Relaxed structures from a DFT study of an adatom of Ti on free-standing monolayer WS2 (2H) under 4% biaxial tension

They can include metastable forms and reference structures, such as a clean host or a free molecule. Learned potentials proposed many of the starting structures, and made any amorphous part.

A slab (S72TiW36, charge +2, net moment 2 μB), relaxed in r2SCAN+rVV10:
109
Lattice="19.7807 0 0 -9.8903 17.1306 0 0 0 19" pbc="T T F"
S 3.308 1.908 7.245
S 6.598 1.908 7.235
S 9.892 1.907 7.229
S 13.185 1.908 7.236
S 16.475 1.909 7.246
S -1.656 4.759 7.241
S 1.656 4.759 7.24
S 4.952 4.759 7.235
S 8.245 4.759 7.229
S 11.537 4.759 7.229
S 14.83 4.759 7.236
S -3.301 7.613 7.228
S 0 7.61 7.229
S 3.3 7.613 7.228
S 6.597 7.611 7.228
S 9.89 7.61 7.229
S 13.183 7.611 7.229
S -4.947 10.466 7.228
S -1.649 10.468 7.225
S 1.65 10.468 7.225
S 4.947 10.465 7.229
S 8.244 10.462 7.235
S 11.536 10.462 7.235
S -6.595 13.316 7.241
S -3.299 13.326 7.23
S 0.001 13.325 7.225
S 3.3 13.326 7.23
S 6.596 13.316 7.241
S 9.891 13.31 7.245
S -4.94 16.184 7.241
S -1.646 16.182 7.229
S 1.648 16.182 7.229
S 4.942 16.185 7.242
S 0.001 1.922 7.258
S -8.225 16.168 7.258
S 8.227 16.169 7.258
W 0 11.42 8.748
W 0.002 -0.001 8.752
W 3.321 0.014 8.776
W 6.605 0.004 8.759
W 9.892 0.004 8.753
W 13.178 0.004 8.76
W 16.462 0.015 8.777
W 1.674 2.868 8.775
W 4.958 2.861 8.767
W 8.247 2.859 8.755
W 11.535 2.859 8.756
W 14.825 2.862 8.768
W 18.109 2.869 8.777
W 0 5.713 8.76
W 3.306 5.717 8.758
W 6.6 5.711 8.755
W 9.891 5.709 8.754
W 13.181 5.712 8.755
W 16.475 5.717 8.759
W -1.65 8.566 8.75
W 1.65 8.566 8.75
W 4.948 8.563 8.752
W 8.243 8.558 8.755
W 11.537 8.558 8.755
W 14.832 8.563 8.752
W -3.297 11.419 8.751
W 3.297 11.419 8.751
W 6.592 11.409 8.759
W 9.89 11.406 8.767
W 13.189 11.409 8.758
W 8.243 14.246 8.776
W 11.539 14.246 8.775
W -4.942 14.274 8.76
W -1.646 14.276 8.751
W 1.648 14.277 8.751
W 4.944 14.274 8.761
S 0.002 1.926 10.276
S 3.321 1.917 10.297
S 6.609 1.907 10.284
S 9.891 1.905 10.279
S 13.173 1.908 10.285
S 16.462 1.917 10.298
S -1.659 4.782 10.285
S 1.659 4.781 10.285
S 4.956 4.769 10.283
S 8.246 4.76 10.279
S 11.535 4.761 10.28
S 14.825 4.77 10.284
S -3.3 7.621 10.277
S 0 7.62 10.276
S 3.3 7.621 10.277
S 6.595 7.612 10.278
S 9.89 7.608 10.279
S 13.185 7.613 10.278
S -4.94 10.462 10.277
S -1.647 10.469 10.272
S 1.647 10.469 10.272
S 4.94 10.462 10.277
S 8.238 10.452 10.284
S 11.543 10.453 10.283
S -6.579 13.303 10.285
S -3.291 13.32 10.276
S 0.001 13.322 10.273
S 3.292 13.321 10.277
S 6.58 13.302 10.286
S 9.891 13.296 10.297
S -8.221 16.165 10.276
S -4.919 16.176 10.286
S -1.639 16.177 10.278
S 1.642 16.178 10.278
S 4.922 16.177 10.286
S 8.223 16.166 10.276
Ti 0 -0.001 11.775

A slab (S72TiW36, charge +2, net moment 2 μB), relaxed in r2SCAN+rVV10:
109
Lattice="19.7807 0 0 -9.8903 17.1306 0 0 0 19" pbc="T T F"
S 3.308 1.903 7.431
S 6.598 1.902 7.408
S 9.887 1.902 7.407
S 13.178 1.903 7.431
S 1.654 4.767 7.431
S 4.951 4.761 7.408
S 8.243 4.759 7.399
S 11.535 4.761 7.408
S 14.831 4.767 7.431
S -3.295 7.609 7.425
S 0 7.608 7.425
S 3.299 7.617 7.408
S 6.595 7.613 7.399
S 9.89 7.613 7.399
S 13.187 7.617 7.407
S -4.944 10.469 7.412
S -1.648 10.467 7.414
S 1.649 10.469 7.412
S 4.943 10.465 7.408
S 8.243 10.463 7.408
S 11.542 10.465 7.408
S -6.597 13.327 7.425
S -3.298 13.324 7.414
S 0.002 13.324 7.414
S 3.302 13.326 7.425
S 6.589 13.314 7.431
S 9.897 13.315 7.431
S -4.949 16.181 7.425
S -1.648 16.178 7.412
S 1.654 16.181 7.425
S 0 1.903 7.509
S 16.485 1.903 7.509
S -1.648 4.744 7.469
S -8.253 16.186 7.469
S 4.958 16.186 7.469
S 8.243 16.179 7.509
W 6.6 0.002 8.938
W 9.886 0.002 8.938
W 4.966 2.861 8.939
W 8.243 2.859 8.928
W 11.52 2.861 8.939
W 3.313 5.724 8.939
W 6.6 5.713 8.926
W 9.886 5.713 8.926
W 13.173 5.724 8.939
W -1.648 8.569 8.944
W 1.654 8.568 8.938
W 4.95 8.563 8.928
W 8.243 8.559 8.926
W 11.536 8.563 8.928
W 14.831 8.568 8.938
W -3.296 11.42 8.937
W 0.001 11.42 8.936
W 3.297 11.414 8.938
W 6.59 11.4 8.939
W 9.896 11.4 8.939
W 13.188 11.414 8.938
W -4.941 14.273 8.944
W -1.648 14.275 8.936
W 1.646 14.273 8.944
W 3.311 0 8.966
W 13.175 0 8.965
W -1.648 2.873 9.029
W 1.709 2.889 8.973
W 14.777 2.889 8.972
W -3.303 5.721 8.965
W 0.008 5.721 8.966
W 8.243 14.206 8.973
W -8.235 14.264 8.966
W 4.94 14.264 8.965
W -9.874 17.122 9.028
W 6.578 17.121 9.028
S 3.353 1.913 10.483
S 6.61 1.907 10.459
S 9.876 1.907 10.459
S 13.133 1.913 10.482
S 0.121 1.973 10.525
S 16.364 1.972 10.527
S -1.648 4.807 10.509
S 1.686 4.801 10.483
S 4.965 4.769 10.458
S 8.243 4.763 10.451
S 11.52 4.769 10.458
S 14.8 4.801 10.482
S -3.303 7.633 10.472
S 0.008 7.633 10.471
S 3.309 7.624 10.459
S 6.598 7.611 10.451
S 9.887 7.611 10.451
S 13.177 7.624 10.459
S 8.243 10.446 10.459
S -4.944 10.469 10.461
S -1.648 10.474 10.463
S 1.649 10.469 10.461
S 4.942 10.453 10.459
S 11.544 10.453 10.459
S -6.579 13.308 10.472
S -3.291 13.321 10.463
S -0.004 13.321 10.463
S 3.284 13.308 10.471
S 6.575 13.27 10.483
S 9.91 13.271 10.483
S 8.243 16.041 10.525
S -8.2 16.155 10.509
S -4.924 16.175 10.472
S -1.647 16.178 10.461
S 1.629 16.175 10.471
S 4.904 16.154 10.509
Ti 18.134 0.951 11.601

A slab (S72TiW36), relaxed in r2SCAN+rVV10:
109
Lattice="19.7807 0 0 -9.8903 17.1306 0 0 0 19" pbc="T T F"
S 9.884 1.903 7.343
S 13.177 1.911 7.34
S 16.432 1.88 7.316
S -1.614 4.824 7.331
S 8.232 4.755 7.349
S 11.531 4.758 7.338
S 14.828 4.756 7.335
S -3.295 7.628 7.336
S 6.587 7.605 7.349
S 9.885 7.61 7.337
S 13.185 7.614 7.334
S -4.942 10.47 7.335
S -1.643 10.473 7.341
S 1.65 10.468 7.348
S 4.942 10.463 7.343
S 8.238 10.461 7.338
S 11.539 10.465 7.334
S -6.58 13.317 7.337
S -3.29 13.325 7.341
S 0.003 13.325 7.341
S 3.296 13.319 7.34
S 6.596 13.31 7.34
S 9.886 13.317 7.335
S 8.197 16.144 7.316
S -8.167 16.175 7.331
S -1.647 16.179 7.348
S 1.645 16.179 7.34
S 4.928 16.168 7.332
S 6.582 1.9 7.366
S 4.929 4.748 7.377
S 0.009 7.616 7.365
S 3.289 7.604 7.366
S -4.938 16.185 7.365
S 0.043 1.927 7.485
S 3.221 1.932 7.487
S 1.636 4.677 7.487
W 18.041 2.879 8.799
W 9.866 17.038 8.799
W 6.569 17.116 8.848
W 9.892 -0.001 8.867
W 13.181 0.001 8.861
W 4.965 2.855 8.912
W 8.246 2.853 8.873
W 11.531 2.856 8.864
W 14.818 2.861 8.865
W -3.303 5.722 8.851
W -0.007 5.742 8.917
W 3.307 5.726 8.912
W 6.592 5.708 8.88
W 9.887 5.71 8.863
W 13.181 5.712 8.857
W -4.947 8.569 8.857
W -1.649 8.578 8.869
W 1.648 8.578 8.882
W 4.946 8.568 8.873
W 8.241 8.561 8.863
W 11.536 8.563 8.856
W -6.59 11.416 8.857
W -3.294 11.421 8.861
W 0.002 11.426 8.866
W 3.298 11.421 8.867
W 6.591 11.412 8.864
W 9.89 11.413 8.857
W -8.234 14.263 8.851
W -4.934 14.267 8.869
W -1.642 14.273 8.866
W 1.65 14.275 8.863
W 4.943 14.268 8.861
W 8.239 14.256 8.865
W -6.569 17.107 8.917
W -3.285 17.122 8.883
W 1.608 2.831 9.148
S 6.625 1.894 10.41
S 9.893 1.902 10.391
S 13.174 1.905 10.384
S 16.473 1.886 10.41
S -1.672 4.75 10.377
S 4.962 4.768 10.426
S 8.249 4.759 10.393
S 11.536 4.762 10.383
S 14.828 4.773 10.377
S -3.304 7.618 10.382
S 3.305 7.644 10.41
S 6.598 7.618 10.393
S 9.891 7.613 10.383
S 13.184 7.616 10.377
S -0.011 7.654 10.415
S -4.945 10.468 10.381
S -1.65 10.479 10.389
S 1.649 10.484 10.395
S 4.946 10.471 10.391
S 8.244 10.463 10.383
S 11.54 10.464 10.377
S -6.593 13.314 10.382
S -3.288 13.316 10.389
S 0.005 13.326 10.389
S 3.298 13.324 10.386
S 6.589 13.31 10.384
S 9.9 13.309 10.377
S -4.915 16.147 10.415
S -8.26 16.162 10.377
S -1.634 16.171 10.396
S 1.65 16.178 10.386
S 4.935 16.172 10.379
S 8.222 16.177 10.409
S 3.413 1.851 10.467
S 1.662 4.884 10.467
Ti 18.918 1.404 10.819
S 0.833 2.383 11.684

A slab (S72TiW36, net moment 2 μB), relaxed in r2SCAN+rVV10:
109
Lattice="19.7807 0 0 -9.8903 17.1306 0 0 0 19" pbc="T T F"
S -1.648 10.469 7.249
S 1.648 10.469 7.249
S 0 13.323 7.249
S 0.002 1.905 7.304
S 3.316 1.912 7.256
S 6.601 1.905 7.257
S 9.891 1.906 7.252
S 13.182 1.906 7.258
S 16.467 1.913 7.256
S -1.654 4.764 7.261
S 1.656 4.763 7.26
S 4.951 4.762 7.257
S 8.245 4.759 7.25
S 11.537 4.759 7.251
S 14.831 4.763 7.257
S -3.298 7.618 7.25
S 0 7.614 7.254
S 3.298 7.616 7.25
S 6.596 7.61 7.251
S 9.891 7.61 7.251
S 13.184 7.612 7.252
S -4.943 10.466 7.251
S 4.943 10.464 7.25
S 8.241 10.46 7.257
S 11.539 10.462 7.258
S -6.592 13.315 7.261
S -3.296 13.324 7.255
S 3.296 13.323 7.255
S 6.591 13.314 7.261
S 9.89 13.303 7.256
S -8.24 16.177 7.304
S -4.936 16.182 7.261
S -1.643 16.178 7.251
S 1.645 16.178 7.251
S 4.937 16.181 7.261
S 8.239 16.177 7.303
W 0 -0.002 8.826
W 3.336 0.03 8.787
W 9.891 0.001 8.772
W 13.174 -0.001 8.776
W 16.446 0.03 8.787
W 1.696 2.872 8.786
W 4.956 2.86 8.782
W 8.248 2.86 8.773
W 11.534 2.86 8.774
W 14.827 2.861 8.782
W 18.088 2.873 8.787
W -3.302 5.723 8.775
W 0.001 5.714 8.779
W 3.302 5.722 8.775
W 6.601 5.711 8.773
W 9.891 5.71 8.772
W 13.181 5.713 8.773
W -4.946 8.565 8.771
W -1.65 8.569 8.771
W 1.65 8.569 8.771
W 4.946 8.563 8.771
W 8.243 8.557 8.773
W 11.537 8.558 8.773
W -6.586 11.409 8.776
W -3.294 11.417 8.771
W 0 11.42 8.77
W 3.294 11.416 8.771
W 6.585 11.408 8.776
W 9.889 11.408 8.782
W 8.248 14.226 8.786
W 11.531 14.227 8.787
W -4.941 14.274 8.779
W -1.644 14.275 8.772
W 1.644 14.275 8.772
W 4.941 14.272 8.779
W -3.282 17.128 8.776
S 3.325 1.918 10.314
S 6.61 1.904 10.296
S 9.891 1.905 10.293
S 13.173 1.905 10.296
S 16.458 1.919 10.313
S 0 1.965 10.303
S -1.659 4.781 10.298
S 1.66 4.78 10.298
S 4.955 4.77 10.295
S 8.246 4.76 10.295
S 11.536 4.76 10.295
S 14.827 4.771 10.295
S -3.298 7.622 10.294
S 0 7.622 10.291
S 3.299 7.621 10.294
S 6.595 7.611 10.293
S 9.89 7.609 10.295
S 13.186 7.613 10.293
S -4.939 10.463 10.294
S -1.647 10.47 10.292
S 1.647 10.469 10.292
S 4.939 10.462 10.294
S 8.236 10.453 10.296
S 11.544 10.454 10.296
S -6.58 13.303 10.298
S -3.289 13.32 10.292
S 0 13.322 10.292
S 3.289 13.319 10.292
S 6.58 13.301 10.298
S 9.89 13.293 10.313
S -8.188 16.146 10.304
S 8.19 16.147 10.3
S -4.92 16.178 10.299
S -1.639 16.176 10.294
S 1.641 16.176 10.294
S 4.921 16.177 10.298
Ti 19.779 -0.001 11.751

A slab (S72TiW36, net moment 4 μB), relaxed in r2SCAN+rVV10:
109
Lattice="19.7807 0 0 -9.8903 17.1306 0 0 0 19" pbc="T T F"
S 9.89 1.904 7.247
S 8.244 4.759 7.247
S 11.535 4.759 7.247
S -3.301 7.615 7.246
S -0.002 7.614 7.248
S 3.297 7.615 7.246
S 6.594 7.611 7.247
S 9.889 7.609 7.247
S 13.184 7.612 7.247
S -4.946 10.464 7.247
S -1.649 10.468 7.244
S 1.646 10.468 7.244
S 4.942 10.463 7.246
S -3.297 13.322 7.248
S -0.001 13.322 7.244
S 3.295 13.322 7.248
S -1.645 16.178 7.246
S 1.644 16.179 7.246
S -0.001 1.904 7.29
S 3.313 1.912 7.252
S 6.599 1.906 7.251
S 13.181 1.907 7.251
S 16.466 1.912 7.253
S -1.655 4.764 7.255
S 1.653 4.764 7.255
S 4.95 4.76 7.251
S 14.828 4.76 7.251
S 8.241 10.46 7.251
S 11.536 10.461 7.251
S -6.591 13.314 7.255
S 6.589 13.314 7.255
S 9.889 13.302 7.253
S -8.241 16.175 7.29
S -4.937 16.178 7.254
S 4.935 16.179 7.255
S 8.239 16.176 7.289
W 3.33 0.024 8.779
W 6.605 0.001 8.77
W 9.89 0.001 8.766
W 13.175 0.001 8.77
W 16.449 0.024 8.779
W 1.686 2.87 8.779
W 4.957 2.861 8.776
W 8.246 2.857 8.768
W 11.533 2.857 8.769
W 14.822 2.861 8.777
W 18.092 2.871 8.78
W -0.001 5.717 8.773
W 3.303 5.718 8.77
W 6.598 5.711 8.768
W 9.889 5.709 8.768
W 13.181 5.712 8.769
W 16.476 5.718 8.77
W -1.65 8.567 8.766
W 1.647 8.567 8.766
W 4.945 8.562 8.766
W 8.24 8.557 8.769
W 11.537 8.558 8.769
W 14.833 8.563 8.767
W -3.296 11.417 8.766
W -0.002 11.419 8.765
W 3.293 11.417 8.766
W 6.588 11.408 8.77
W 9.888 11.405 8.777
W 13.19 11.408 8.77
W 8.245 14.232 8.779
W 11.533 14.231 8.779
W -4.94 14.27 8.772
W -1.646 14.273 8.766
W 1.645 14.273 8.766
W 4.937 14.27 8.773
W -9.891 17.128 8.808
S 3.321 1.916 10.303
S 6.606 1.905 10.291
S 9.889 1.903 10.288
S 13.173 1.905 10.291
S 16.458 1.916 10.303
S -0.001 1.955 10.294
S -1.659 4.78 10.292
S 1.657 4.779 10.291
S 4.953 4.767 10.291
S 8.244 4.759 10.289
S 11.534 4.76 10.289
S 14.825 4.767 10.291
S -3.301 7.62 10.287
S -0.002 7.62 10.287
S 3.297 7.619 10.287
S 6.592 7.611 10.288
S 9.889 7.608 10.289
S 13.186 7.613 10.288
S -4.942 10.462 10.287
S -1.648 10.469 10.286
S 1.645 10.469 10.285
S 4.939 10.461 10.287
S 8.236 10.454 10.291
S 11.541 10.454 10.291
S -6.58 13.303 10.291
S -3.291 13.319 10.287
S -0.001 13.32 10.286
S 3.289 13.319 10.287
S 6.578 13.303 10.291
S 9.889 13.294 10.303
S 8.192 16.149 10.295
S -8.196 16.15 10.293
S -4.922 16.175 10.291
S -1.642 16.176 10.287
S 1.64 16.176 10.287
S 4.921 16.175 10.291
Ti 9.89 17.127 11.756

A slab (S72TiW36, charge +1, net moment 3 μB), relaxed in r2SCAN+rVV10:
109
Lattice="19.7807 0 0 -9.8903 17.1306 0 0 0 19" pbc="T T F"
S 3.312 1.911 7.239
S 6.598 1.906 7.235
S 9.891 1.906 7.229
S 13.183 1.906 7.235
S 16.47 1.911 7.238
S -1.654 4.76 7.241
S 1.655 4.76 7.241
S 4.951 4.76 7.235
S 8.245 4.759 7.229
S 11.537 4.759 7.229
S 14.831 4.76 7.235
S -3.298 7.615 7.229
S 0.001 7.611 7.232
S 3.299 7.615 7.229
S 6.597 7.612 7.229
S 9.891 7.611 7.229
S 13.185 7.612 7.229
S -4.944 10.466 7.229
S -1.648 10.468 7.227
S 1.649 10.468 7.227
S 4.945 10.465 7.229
S 8.243 10.463 7.235
S 11.539 10.463 7.235
S -6.594 13.317 7.241
S -3.298 13.324 7.232
S 0 13.323 7.227
S 3.299 13.324 7.232
S 6.595 13.317 7.241
S 9.891 13.307 7.239
S -4.94 16.183 7.241
S -1.646 16.179 7.229
S 1.646 16.179 7.229
S 4.941 16.182 7.24
S 0.001 1.902 7.281
S -8.242 16.179 7.281
S 8.243 16.179 7.281
W 0 11.42 8.749
W 0 0 8.806
W 3.328 0.026 8.772
W 6.605 0.001 8.757
W 9.891 0.002 8.751
W 13.176 0 8.757
W 16.453 0.025 8.771
W 1.687 2.868 8.771
W 4.956 2.861 8.764
W 8.247 2.859 8.754
W 11.534 2.859 8.754
W 14.826 2.86 8.764
W 18.095 2.868 8.771
W -3.303 5.719 8.757
W 0.001 5.713 8.761
W 3.304 5.719 8.757
W 6.6 5.712 8.754
W 9.891 5.71 8.753
W 13.182 5.712 8.754
W -1.649 8.567 8.751
W 1.651 8.567 8.751
W 4.948 8.564 8.752
W 8.244 8.558 8.754
W 11.538 8.558 8.754
W 14.834 8.564 8.752
W -6.588 11.41 8.757
W -3.295 11.417 8.751
W 3.296 11.417 8.751
W 6.589 11.41 8.757
W 9.891 11.408 8.764
W 8.249 14.235 8.771
W 11.532 14.235 8.771
W -4.942 14.274 8.761
W -1.645 14.275 8.751
W 1.646 14.275 8.751
W 4.943 14.273 8.76
S 3.324 1.919 10.298
S 6.609 1.906 10.28
S 9.891 1.904 10.276
S 13.173 1.906 10.279
S 16.458 1.918 10.297
S 0 1.956 10.294
S -1.659 4.779 10.283
S 1.66 4.779 10.284
S 4.956 4.769 10.28
S 8.246 4.76 10.277
S 11.536 4.76 10.277
S 14.826 4.769 10.28
S -3.299 7.62 10.276
S 0.001 7.62 10.275
S 3.3 7.621 10.276
S 6.595 7.613 10.276
S 9.891 7.609 10.277
S 13.187 7.612 10.276
S -4.94 10.462 10.276
S -1.646 10.469 10.273
S 1.648 10.469 10.273
S 4.941 10.462 10.276
S 8.238 10.454 10.28
S 11.544 10.454 10.28
S -6.58 13.303 10.283
S -3.29 13.32 10.275
S 0 13.322 10.273
S 3.291 13.32 10.275
S 6.581 13.303 10.283
S 9.891 13.293 10.298
S -8.196 16.152 10.295
S -4.921 16.177 10.284
S -1.64 16.177 10.276
S 1.641 16.177 10.276
S 4.922 16.177 10.283
S 8.197 16.152 10.293
Ti 0 -0.001 11.773

A slab (S72TiW36, charge +1, net moment 3 μB), relaxed in r2SCAN+rVV10:
109
Lattice="19.7807 0 0 -9.8903 17.1306 0 0 0 19" pbc="T T F"
S 3.307 1.897 7.413
S 6.597 1.898 7.393
S 9.888 1.898 7.392
S 13.179 1.897 7.412
S 1.648 4.768 7.413
S 4.948 4.759 7.39
S 8.242 4.757 7.382
S 11.536 4.759 7.389
S 14.836 4.769 7.412
S -3.294 7.606 7.414
S -0.002 7.606 7.414
S 3.295 7.618 7.393
S 6.593 7.613 7.382
S 9.891 7.614 7.382
S 13.189 7.618 7.392
S -4.943 10.469 7.401
S -1.648 10.466 7.405
S 1.647 10.469 7.401
S 4.941 10.468 7.393
S 8.242 10.466 7.39
S 11.544 10.468 7.393
S -6.597 13.329 7.414
S -3.298 13.324 7.405
S 0.003 13.324 7.405
S 3.302 13.329 7.414
S 6.585 13.318 7.414
S 9.901 13.318 7.414
S -4.951 16.179 7.415
S -1.648 16.176 7.401
S 1.657 16.179 7.414
S -0.008 1.898 7.506
S 16.494 1.898 7.506
S -1.648 4.735 7.464
S -8.26 16.189 7.465
S 4.966 16.19 7.465
S 8.243 16.189 7.506
W 6.599 0 8.925
W 9.887 0 8.924
W 1.702 2.884 8.944
W 4.962 2.859 8.921
W 8.242 2.857 8.911
W 11.523 2.859 8.92
W 14.783 2.885 8.942
W 3.31 5.721 8.921
W 6.598 5.712 8.907
W 9.886 5.712 8.906
W 13.175 5.722 8.92
W -4.948 8.568 8.924
W -1.648 8.568 8.933
W 1.652 8.568 8.925
W 4.948 8.563 8.911
W 8.242 8.56 8.907
W 11.537 8.563 8.911
W -6.592 11.416 8.925
W -3.296 11.42 8.926
W 0.001 11.42 8.926
W 3.296 11.416 8.925
W 6.59 11.403 8.921
W 9.895 11.403 8.921
W 8.243 14.215 8.944
W -4.941 14.273 8.934
W -1.648 14.275 8.926
W 1.647 14.273 8.934
W 3.31 0.002 8.955
W 13.176 0.001 8.954
W -1.648 2.865 9.027
W 0.008 5.719 8.954
W 16.476 5.719 8.954
W -8.236 14.263 8.955
W 4.942 14.263 8.955
W -9.881 17.125 9.027
W 6.586 17.126 9.027
S 6.608 1.908 10.442
S 9.878 1.908 10.441
S 4.963 4.768 10.438
S 8.243 4.762 10.431
S 11.522 4.768 10.437
S 3.308 7.622 10.442
S 6.598 7.611 10.431
S 9.887 7.611 10.431
S 13.176 7.621 10.441
S 8.243 10.448 10.439
S -4.945 10.467 10.448
S 1.65 10.468 10.448
S 4.944 10.454 10.442
S 11.541 10.454 10.442
S -1.648 16.179 10.448
S 3.345 1.918 10.464
S 13.14 1.918 10.463
S -1.648 4.802 10.498
S 1.685 4.792 10.463
S 14.799 4.792 10.463
S -3.304 7.63 10.459
S 0.007 7.631 10.459
S -1.648 10.472 10.451
S -6.581 13.308 10.46
S -3.292 13.32 10.452
S -0.003 13.321 10.451
S 3.286 13.309 10.46
S 6.583 13.274 10.464
S 9.903 13.274 10.464
S -8.203 16.157 10.498
S -4.926 16.175 10.46
S 1.631 16.175 10.46
S 4.909 16.157 10.498
S 0.132 1.979 10.56
S 16.352 1.98 10.561
S 8.243 16.026 10.561
Ti 18.132 0.951 11.618

A slab (S72TiW36, charge +1, net moment 1 μB), relaxed in r2SCAN+rVV10:
109
Lattice="19.7807 0 0 -9.8903 17.1306 0 0 0 19" pbc="T T F"
S 0 1.925 7.29
S 3.314 1.913 7.263
S 6.601 1.907 7.261
S 9.89 1.907 7.254
S 13.18 1.907 7.26
S 16.467 1.913 7.262
S -1.657 4.766 7.264
S 1.658 4.766 7.265
S 4.952 4.763 7.261
S 8.245 4.76 7.254
S 11.536 4.76 7.254
S 14.829 4.763 7.26
S -3.3 7.617 7.253
S 0 7.614 7.257
S 3.3 7.617 7.254
S 6.597 7.611 7.255
S 9.89 7.61 7.254
S 13.184 7.611 7.254
S -4.943 10.464 7.253
S -1.648 10.468 7.251
S 1.649 10.468 7.251
S 4.944 10.464 7.254
S 8.242 10.46 7.261
S 11.539 10.46 7.261
S -6.591 13.312 7.264
S -3.296 13.323 7.256
S 0 13.323 7.251
S 3.296 13.323 7.257
S 6.591 13.312 7.264
S 9.89 13.304 7.262
S -8.223 16.168 7.289
S -4.934 16.183 7.264
S -1.644 16.179 7.253
S 1.644 16.179 7.253
S 4.934 16.182 7.264
S 8.223 16.167 7.289
W 0 0 8.782
W 3.336 0.024 8.793
W 6.609 0 8.781
W 9.89 0.002 8.776
W 13.172 0 8.78
W 16.445 0.024 8.792
W 1.689 2.876 8.793
W 4.957 2.862 8.788
W 8.248 2.86 8.778
W 11.533 2.86 8.778
W 14.823 2.862 8.787
W 18.092 2.876 8.792
W -3.305 5.723 8.781
W 0 5.716 8.783
W 3.305 5.723 8.782
W 6.601 5.712 8.779
W 9.89 5.71 8.777
W 13.18 5.712 8.778
W -1.65 8.569 8.775
W 1.651 8.569 8.775
W 4.947 8.564 8.776
W 8.244 8.557 8.779
W 11.537 8.557 8.778
W 14.834 8.564 8.776
W -6.586 11.407 8.781
W -3.295 11.416 8.774
W 0 11.42 8.772
W 3.295 11.416 8.775
W 6.586 11.407 8.781
W 9.891 11.406 8.788
W 8.244 14.23 8.793
W 11.537 14.23 8.792
W -4.94 14.272 8.782
W -1.644 14.275 8.774
W 1.644 14.275 8.775
W 4.94 14.272 8.783
S -0.001 1.94 10.284
S 3.325 1.919 10.317
S 6.61 1.906 10.302
S 9.891 1.905 10.299
S 13.171 1.906 10.302
S 16.456 1.919 10.316
S -1.66 4.783 10.304
S 1.66 4.783 10.305
S 4.956 4.771 10.303
S 8.246 4.761 10.301
S 11.535 4.761 10.301
S 14.825 4.771 10.302
S -3.299 7.623 10.299
S 0 7.622 10.297
S 3.299 7.623 10.3
S 6.596 7.612 10.3
S 9.891 7.608 10.301
S 13.186 7.612 10.299
S -4.938 10.461 10.299
S -1.646 10.469 10.296
S 1.647 10.47 10.296
S 4.938 10.462 10.3
S 8.236 10.453 10.303
S 11.545 10.453 10.302
S -6.578 13.3 10.304
S -3.289 13.319 10.296
S 0 13.321 10.296
S 3.289 13.319 10.297
S 6.578 13.301 10.304
S 9.891 13.292 10.317
S -8.21 16.16 10.283
S -4.917 16.176 10.304
S -1.639 16.176 10.299
S 1.639 16.176 10.299
S 4.918 16.176 10.304
S 8.21 16.161 10.283
Ti 0.001 -0.001 11.749

A slab (S72TiW36, charge +2, net moment 2 μB), relaxed in HSE06:
109
Lattice="19.7116 0 0 -9.8558 17.0708 0 0 0 19" pbc="T T F"
S 3.296 1.902 7.236
S 6.574 1.901 7.224
S 9.856 1.9 7.216
S 13.138 1.901 7.224
S 16.417 1.903 7.236
S -1.65 4.742 7.231
S 1.651 4.742 7.231
S 4.934 4.742 7.224
S 8.215 4.743 7.216
S 11.497 4.743 7.216
S 14.779 4.742 7.224
S -3.288 7.587 7.217
S 0 7.583 7.219
S 3.289 7.587 7.217
S 6.574 7.585 7.216
S 9.856 7.585 7.216
S 13.139 7.585 7.216
S -4.929 10.429 7.217
S -1.643 10.431 7.214
S 1.644 10.431 7.214
S 4.93 10.429 7.217
S 8.216 10.427 7.224
S 11.497 10.427 7.224
S -6.574 13.271 7.231
S -3.288 13.279 7.219
S 0 13.278 7.214
S 3.289 13.279 7.219
S 6.574 13.271 7.231
S 9.856 13.265 7.236
S -4.924 16.129 7.232
S -1.641 16.125 7.217
S 1.642 16.125 7.217
S 4.925 16.129 7.231
S 0 1.914 7.253
S -8.198 16.114 7.253
S 8.199 16.114 7.253
W 0 0 8.744
W 6.581 0.003 8.743
W 9.856 0.003 8.736
W 13.131 0.003 8.743
W 8.218 2.849 8.738
W 11.494 2.849 8.738
W 0 5.692 8.745
W 3.294 5.697 8.743
W 6.577 5.692 8.738
W 9.856 5.69 8.736
W 13.136 5.692 8.738
W 16.419 5.697 8.743
W -1.644 8.536 8.734
W 1.645 8.536 8.734
W 4.931 8.534 8.735
W 8.215 8.529 8.738
W 11.498 8.529 8.738
W 14.782 8.534 8.736
W -3.285 11.379 8.735
W 0 11.38 8.731
W 3.286 11.379 8.734
W 6.569 11.37 8.743
W 13.144 11.37 8.743
W -4.926 14.224 8.745
W -1.641 14.226 8.735
W 1.641 14.226 8.734
W 4.926 14.224 8.745
W 3.31 0.015 8.763
W 16.403 0.015 8.763
W 1.668 2.858 8.763
W 4.94 2.852 8.751
W 14.772 2.852 8.751
W 18.044 2.858 8.763
W 9.856 11.367 8.751
W 8.215 14.197 8.763
W 11.498 14.197 8.763
S 0.001 1.923 10.26
S 3.312 1.912 10.279
S 6.587 1.9 10.263
S 9.856 1.898 10.257
S 13.125 1.9 10.263
S 16.401 1.912 10.279
S 8.218 4.744 10.257
S 11.495 4.744 10.257
S -1.654 4.766 10.266
S 1.654 4.766 10.266
S 4.94 4.754 10.263
S 14.773 4.754 10.263
S -3.288 7.595 10.256
S 0 7.594 10.255
S 3.289 7.595 10.256
S 6.572 7.586 10.257
S 9.856 7.582 10.257
S 13.14 7.586 10.257
S -4.922 10.425 10.256
S -1.641 10.433 10.252
S 1.642 10.433 10.251
S 4.923 10.425 10.256
S 8.209 10.416 10.263
S 11.504 10.416 10.263
S 9.856 13.247 10.278
S -6.555 13.255 10.267
S -3.278 13.273 10.256
S 0 13.275 10.252
S 3.279 13.273 10.255
S 6.555 13.255 10.266
S -8.19 16.109 10.261
S -4.901 16.12 10.267
S -1.634 16.121 10.256
S 1.635 16.12 10.256
S 4.902 16.12 10.266
S 8.19 16.108 10.261
Ti -0.001 0.001 11.786
